Relaxed crystal structures

CuHgPS4 (Pna21), relaxed in r2SCAN+rVV10:
{"group": "Pna2_1", "cell": {"a": 12.888, "b": 7.387, "c": 6.133}, "sites": [["Cu", "4a", 0.0901, 0.2942, 0.992], ["Hg", "4a", 0.3229, 0.5077, 0.0055], ["P", "4a", 0.3377, 0.0284, -0.0088], ["S", "4a", 0.3528, 0.0508, 0.3238], ["S", "4a", 0.1803, 0.0337, 0.915], ["S", "4a", 0.4222, 0.2402, 0.8533], ["S", "4a", 0.4108, 0.8058, 0.8642]]}

CuHgPS4 (Pna21), relaxed in r2SCAN+rVV10:
{"group": "Pna2_1", "cell": {"a": 12.605, "b": 7.387, "c": 6.1}, "sites": [["Cu", "4a", 0.3396, 0.4896, 0.995], ["Hg", "4a", 0.0729, 0.7216, 0.003], ["P", "4a", 0.0931, 0.2345, -0.0097], ["S", "4a", 0.1121, 0.2494, 0.3264], ["S", "4a", 0.9338, 0.2657, 0.9183], ["S", "4a", 0.1726, 0.4493, 0.8468], ["S", "4a", 0.1724, 0.014, 0.8666]]}

CuHgPS4 (Pc), relaxed in r2SCAN+rVV10:
{"group": "Pn", "cell": {"a": 7.387, "b": 6.253, "c": 6.113, "beta": 90.25}, "sites": [["Cu", "2a", 0.241, 0.6799, 0.995], ["Hg", "2a", 0.4798, 0.1497, 0.0063], ["P", "2a", -0.0147, 0.1845, -0.008], ["S", "2a", 0.0024, 0.2237, 0.3269], ["S", "2a", -0.0217, 0.8615, 0.9202], ["S", "2a", 0.2002, 0.3404, 0.8477], ["S", "2a", 0.7665, 0.3489, 0.8662]]}

CuHgPS4 (I-4), relaxed in r2SCAN+rVV10:
{"group": "I-4", "cell": {"a": 5.323, "c": 9.937}, "sites": [["P", "2a", 0, 0, 0], ["Hg", "2b", 0, 0, 0.5], ["Cu", "2c", 0, 0.5, 0.25], ["S", "8g", 0.2199, 0.1991, 0.1342]]}
